Relaxed structures: amorphous Si oxynitride with 23% N

A learned potential made each cell by melting and quenching, and DFT then relaxed it at 0 K.

A cell of the glass, with its volume free (N16O50Si37), relaxed in r2SCAN+rVV10:
103
Lattice="11.4567 0 0 0 11.4567 0 0 0 11.4567" pbc="T T T"
Si 4.771 6.85 0.189
N 10.806 8.309 0.381
O 7.384 11.191 0.525
N 0.22 2.999 0.63
O 10.971 0.334 0.675
O 11.342 5.737 0.716
O 4.512 5.35 0.823
N 7.788 4.063 0.862
Si 0.587 4.464 1.424
Si 10.493 7.001 1.363
O 5.093 7.821 1.447
Si 11.005 1.718 1.507
O 8.927 6.521 1.481
O 2.167 4.723 1.573
O 9.472 2.072 1.851
Si 6.958 0.146 2.006
Si 7.9 5.383 1.999
Si 8.137 2.932 2.116
O 6.975 1.782 2.207
Si 3.652 4.916 2.151
O 5.472 10.991 2.328
O 6.599 6.137 2.614
O 0.409 1.292 2.808
O 4.063 3.545 2.92
O 11.422 4.474 2.927
Si 5.332 7.113 2.904
N 10.925 7.234 3.086
O 10.828 10.181 3.109
O 7.977 11.015 3.16
N 8.338 4.244 3.262
N 3.889 6.199 3.297
Si 11.142 0.211 3.758
Si 11.261 8.759 3.832
Si 4.828 11.121 3.817
Si 11.364 5.746 3.942
O 1.427 8.834 3.941
O 4.504 1.203 3.969
O 5.651 8.222 4.026
O 3.549 10.224 4.243
O 9.804 0.973 4.277
Si 4.395 2.753 4.295
Si 8.354 0.295 4.567
O 1.395 5.926 4.563
Si 2.98 6.242 4.775
O 6.037 10.667 4.826
Si 8.714 4.679 4.879
O 7.292 1.405 4.971
O 5.726 3.392 4.987
O 10.236 5.278 5.02
Si 2.56 9.2 5.028
O 0.618 11.436 5.042
Si 6.143 9.14 5.288
O 3.223 2.735 5.44
O 7.793 5.876 5.476
N 10.712 9.024 5.507
N 3.22 7.729 5.55
N 7.639 8.453 5.779
Si 6.897 2.668 5.879
O 8.305 3.501 5.905
O 3.56 5.19 5.877
N 8.716 10.882 6.014
Si 9.113 9.228 6.155
Si 0.322 10.307 6.173
O 1.828 9.763 6.411
O 5.551 6.729 6.462
Si 7.161 6.925 6.479
Si 3.136 3.812 6.628
O 5.138 9.17 6.598
Si 4.34 7.766 6.827
Si 9.52 0.311 7.233
O 1.647 4.087 7.248
N 6.269 2.343 7.425
O 11.014 11.124 7.376
O 9.299 9.023 7.803
N 8.908 1.533 8.022
N 7.501 7.089 8.169
N 3.79 3.482 8.268
O 3.662 7.697 8.288
O 5.876 5.06 8.492
Si 7.368 1.679 8.649
Si 5.574 3.463 8.561
Si 2.206 4.17 8.79
Si 8.101 8.529 8.775
O 6.915 0.289 9.398
O 2.495 5.639 9.368
Si 6.801 6.063 9.354
Si 2.737 7.202 9.523
N 6.888 2.96 9.748
O 0.958 3.694 9.684
O 1.297 7.961 9.654
O 11.342 1.396 9.843
O 8.077 5.378 10.043
N 7.505 9.185 10.083
O 0.324 10.255 10.137
O 9.314 11.161 10.205
O 9.636 3.346 10.34
Si 11.211 2.912 10.418
Si 7.737 10.791 10.445
O 5.908 6.726 10.519
Si 10.821 0.048 10.561
Si 8.089 3.863 10.634
Si 0.302 8.739 10.644
O 3.46 7.476 10.934

A cell of the glass, with its volume free (N14O47Si34), relaxed in r2SCAN+rVV10:
95
Lattice="10.9756 0 0 0 10.9756 0 0 0 10.9756" pbc="T T T"
O 4.792 7.958 0.003
N 10.862 3.251 0.542
O 8.395 9.915 0.572
O 3.811 1.847 0.686
O 7.259 7.543 0.708
O 2.747 9.421 0.7
O 10.316 5.987 0.905
Si 1.37 8.578 0.907
O 0.04 9.458 0.871
Si 0.379 1.734 0.988
Si 5.73 7.305 1.125
O 10.039 0.796 1.239
O 5.405 5.735 1.236
Si 9.724 10.223 1.444
Si 10.64 4.516 1.452
Si 4.29 2.059 2.265
O 4.067 3.667 2.348
O 1.394 7.757 2.338
O 1.133 1.66 2.452
Si 5.082 4.88 2.57
O 5.43 8.006 2.563
O 9.476 9.634 2.939
O 10.695 4.564 3.042
O 6.531 4.33 3.062
N 5.816 1.759 3.241
O 1.569 10.108 3.178
O 8.695 2.888 3.378
Si 1.849 0.695 3.515
N 3.487 1.117 3.467
O 4.282 5.888 3.561
Si 7.07 2.903 3.657
Si 1.773 8.601 3.684
Si 4.605 7.434 3.84
O 3.298 8.322 4.057
Si 9.85 3.756 4.189
O 7.189 9.576 4.245
Si 8.744 9.161 4.286
Si 4.82 1.057 4.573
O 8.777 7.553 4.576
O 1.284 0.763 5.014
O 9.168 4.946 5.037
O 10.86 2.899 5.083
O 0.977 8.257 5.063
O 5.037 10.503 5.154
O 7.105 2.838 5.279
N 5.494 7.645 5.287
Si 6.087 9.284 5.398
O 9.434 9.963 5.503
O 5.498 4.851 5.647
Si 8.936 6.387 5.715
N 4.716 2.064 6.034
Si 0.65 1.83 6.055
Si 5.898 3.346 6.234
Si 5.883 6.317 6.316
Si 0.445 8.117 6.572
N 10.263 6.885 6.662
N 7.598 6.191 6.769
O 6.784 9.255 6.842
O 10.41 1.088 6.853
Si 9.94 10.547 6.923
N 1.903 2.115 7.152
N 0.645 4.441 7.34
O 0.198 9.532 7.295
Si 3.6 2.244 7.352
N 3.499 3.975 7.651
N 6.53 3.575 7.795
Si 0.091 5.861 7.758
O 1.379 7.287 7.772
N 5.465 6.109 7.989
O 8.789 10.442 8.043
Si 1.831 3.616 8.071
Si 7.021 5.269 8.111
Si 7.255 9.976 8.192
O 6.256 0.241 8.393
Si 4.229 5.112 8.674
N 3.859 1.478 8.971
O 10.461 5.856 9.238
Si 2.252 7.455 9.223
O 3.178 8.793 9.187
O 3.06 6.079 9.271
O 7.153 8.94 9.425
Si 6.323 3.503 9.511
Si 5.321 0.84 9.567
O 7.449 4.782 9.646
O 2.045 3.298 9.703
O 4.921 4.253 9.902
O 6.3 2.036 10.213
Si 2.781 1.966 10.318
O 9.403 7.891 10.269
Si 10.561 6.816 10.504
N 1.157 7.52 10.535
O 4.901 10.548 10.523
Si 3.938 9.256 10.58
Si 8.034 8.577 10.726
O 1.478 1.119 10.875

A cell of the glass, with its volume free (N14O47Si34), relaxed in r2SCAN+rVV10:
95
Lattice="10.4797 0 0 0 10.4797 0 0 0 10.4797" pbc="T T T"
Si 7.412 0.581 0.365
O 2.828 9.301 0.525
O 6.962 2.141 0.594
Si 4.396 5.33 0.56
Si 3.449 0.327 0.831
O 9.135 7.038 1.019
O 5.247 4.137 1.236
Si 2.14 4.971 1.152
Si 0.275 6.998 1.191
O 7.759 4.697 1.273
O 0.173 10.207 1.393
Si 6.692 3.468 1.526
O 0.657 5.463 1.545
Si 1.09 2.272 1.588
N 3.342 6.156 1.642
O 6.592 7.15 1.645
O 2.102 3.487 1.729
Si 7.978 6.217 1.833
O 7.463 10.388 1.827
O 2.26 1.136 2.069
O 4.422 0.366 2.194
N 1.176 7.913 2.371
O 10.283 2.197 2.6
Si 0.291 9.321 2.776
Si 2.756 7.174 2.872
Si 5.792 7.55 3.04
O 6.749 3.058 3.104
Si 3.561 1.39 3.181
O 9.238 8.991 3.17
O 8.654 6.148 3.315
Si 7.826 9.779 3.284
O 4.231 2.85 3.387
N 4.149 7.983 3.531
O 6.052 6.087 3.711
O 6.661 8.736 3.711
O 1.004 3.877 3.906
O 2.318 6.106 3.986
O 0.974 10.041 4.03
Si 10.228 2.9 4.091
Si 5.613 2.987 4.278
O 7.955 0.38 4.465
O 8.991 3.866 4.511
N 3.003 1.044 4.742
Si 1.435 5.104 4.823
Si 9.006 5.505 4.761
Si 1.41 0.634 5.164
N 5.668 1.541 5.195
N 0.12 1.781 5.326
O 5.704 4.256 5.318
O 0.038 5.846 5.277
Si 6.185 5.823 5.298
Si 4.209 8.135 5.299
Si 7.131 0.871 5.814
O 4.467 9.619 5.826
Si 4.296 0.76 5.894
O 2.36 4.377 5.911
N 7.823 6.081 5.879
O 5.293 7.057 5.908
O 2.773 7.695 5.909
O 8.099 2.066 6.412
O 1.611 0.024 6.657
Si 9.625 1.701 6.753
N 6.807 10.234 6.973
O 0.512 8.26 7.183
O 9.609 0.131 7.254
Si 1.986 7.532 7.281
O 4.053 1.315 7.371
Si 2.636 4.63 7.48
O 4.15 5.223 7.552
Si 7.888 6.383 7.61
Si 0.481 9.825 7.609
N 1.598 5.964 7.787
O 10.202 2.579 7.976
O 6.84 5.207 8.03
O 7.347 7.84 8.223
N 2.367 3.16 8.348
O 9.342 6.204 8.289
Si 6.958 9.41 8.299
O 2.781 8.315 8.492
Si 5.363 4.849 8.556
Si 3.821 2.203 8.734
O 5.112 3.274 8.837
Si 0.35 6.021 8.933
Si 0.821 3.03 9.093
N 0.777 9.917 9.278
O 0.346 4.523 9.598
O 5.276 5.897 9.829
Si 1.881 8.684 9.804
O 6.637 10.025 9.781
O 8.862 0.56 10.119
N 3.711 1.286 10.08
N 0.891 7.26 10.099
O 3.034 4.737 10.279
Si 10.431 0.401 10.405
N 0.639 1.979 10.468

A cell of the glass, with its volume free (N14O47Si34), relaxed in r2SCAN+rVV10:
95
Lattice="10.5977 0 0 0 10.5977 0 0 0 10.5977" pbc="T T T"
O 2.893 10.334 0.036
O 0.525 2.092 0.119
Si 2.064 2.633 0.315
O 9.979 5.309 0.261
O 4.348 4.779 0.444
Si 5.879 4.263 0.55
O 0.406 7.786 0.56
Si 4.057 0.695 0.656
Si 6.966 7.167 0.686
Si 2.88 5.396 0.772
O 6.761 5.58 0.824
O 1.89 4.118 0.851
O 8.53 7.451 0.918
Si 9.938 6.714 1.132
O 3.083 1.831 1.321
O 5.206 10.45 1.401
O 6.276 3.165 1.706
N 6.173 7.876 2.058
O 2.941 6.016 2.259
Si 6 9.527 2.46
O 10.359 6.643 2.696
O 7.507 10.067 2.828
Si 5.799 3.209 3.296
N 4.33 3.819 3.418
O 7.496 5.828 3.403
O 10.057 9.312 3.392
Si 6.299 6.944 3.536
Si 3.713 5.323 3.569
O 4.949 9.698 3.713
O 9.57 4.053 3.823
Si 8.784 10.248 3.843
O 4.872 6.403 3.947
Si 10.447 7.764 3.867
O 1.083 2.351 4.032
O 6.069 1.438 4.065
N 8.952 1.353 4.089
Si 10.118 2.611 4.382
N 7.081 3.463 4.425
Si 8.183 4.733 4.38
O 3.572 1.368 4.546
Si 4.856 0.433 4.602
O 2.695 5.398 4.825
N 1.304 7.724 4.789
O 6.718 7.833 4.82
Si 7.515 1.909 4.935
O 9.272 7.325 4.88
Si 2.101 1.677 5.137
O 1.527 0.141 5.211
O 8.327 9.703 5.341
Si 8.083 8.119 5.627
Si 1.725 6.277 5.724
Si 1.626 9.18 5.679
O 8.305 5.129 5.942
O 10.113 2.786 6.025
O 5.273 0.02 6.079
O 0.578 5.183 6.167
O 3.161 8.994 6.206
O 7.709 1.549 6.498
N 2.11 2.74 6.565
O 0.309 9.165 6.627
Si 0.625 3.688 6.813
Si 4.447 9.561 7.01
O 8.048 7.453 7.121
O 2.333 6.705 7.18
Si 7.849 5.818 7.312
O 5.644 8.525 7.364
N 4.907 2.588 7.685
N 6.194 5.7 7.719
Si 3.222 3.038 7.876
Si 8.125 0.867 7.955
Si 0.086 9.872 8.056
O 9.058 10.108 8.052
N 3.714 4.648 8.176
N 3.86 10.588 8.239
Si 5.385 4.221 8.271
Si 5.793 7.278 8.405
N 0.906 0.731 8.489
N 0.302 3.753 8.52
Si 3.103 6.164 8.507
O 6.664 0.534 8.55
Si 5.16 1.159 8.615
O 8.62 5.164 8.554
O 0.057 6.638 8.758
O 9.029 1.888 8.861
O 4.272 7.193 8.878
N 1.318 8.978 8.961
Si 0.04 2.093 9.145
Si 2.326 10.375 9.111
Si 10.094 5.169 9.212
O 2.667 2.502 9.36
O 6.201 3.798 9.629
Si 1.081 7.493 9.731
O 6.603 7.671 9.775
N 2.294 6.32 10.021
O 4.949 1.481 10.178
